Relaxed point defects in Nb2Ru5SiB2 (P4/mbm)

Each is one defect in a periodic cell, named by the atoms that it adds and removes. Nearby atoms may have rearranged, and its site needn't be the most stable one. Unless it was free, the lattice is the bulk crystal's, which may come from another functional.

One interstitial H atom (B12HNb12Ru30Si6), relaxed in r2SCAN with the lattice free:
61
Lattice="0 0 8.8148 9.2364 -0.001 0 -0.001 9.2398 0" pbc="T T T"
Ru 7.289 0.613 1.464
Ru 0.627 1.947 1.464
Ru 5.247 2.654 1.464
Ru 2.681 3.975 1.464
Ru 0.003 4.611 1.464
Ru 6.574 5.227 1.464
Ru 4.02 6.562 1.464
H 1.065 7.166 1.464
Ru 8.57 7.289 1.464
Ru 1.969 8.652 1.464
Ru 4.625 9.229 1.464
B 5.774 1.139 2.934
Nb 2.996 1.624 2.937
Nb 7.606 2.973 2.93
B 1.158 3.458 2.933
Si 4.631 4.603 2.933
B 8.09 5.753 2.937
Nb 6.254 7.594 2.937
B 3.48 8.073 2.936
Si 9.229 0.016 2.953
Nb 1.701 6.174 2.994
Ru 7.29 0.608 4.405
Ru 0.631 1.942 4.406
Ru 5.244 2.652 4.403
Ru 2.679 3.981 4.408
Ru 0.009 4.605 4.403
Ru 6.579 5.228 4.404
Ru 4.01 6.558 4.407
Ru 8.629 7.272 4.396
Ru 1.962 8.605 4.397
Ru 4.627 9.224 4.404
B 5.769 1.139 5.871
Nb 2.988 1.608 5.871
Nb 7.603 2.966 5.871
B 1.159 3.458 5.871
Si 4.632 4.604 5.871
B 8.097 5.756 5.871
Nb 1.635 6.255 5.871
Nb 6.281 7.597 5.871
B 3.478 8.078 5.871
Si 0.007 9.227 5.871
Ru 7.29 0.608 7.338
Ru 0.631 1.942 7.337
Ru 5.244 2.652 7.34
Ru 2.679 3.981 7.335
Ru 0.009 4.605 7.34
Ru 6.579 5.228 7.338
Ru 4.01 6.558 7.336
Ru 8.629 7.272 7.347
Ru 1.962 8.605 7.346
Ru 4.627 9.224 7.339
Nb 1.701 6.174 8.749
Si 9.229 0.016 8.789
B 5.774 1.139 8.808
Nb 2.996 1.624 8.806
Nb 7.606 2.973 8.813
B 1.158 3.458 8.81
Si 4.631 4.603 8.81
B 8.09 5.753 8.806
Nb 6.254 7.594 8.806
B 3.48 8.073 8.807
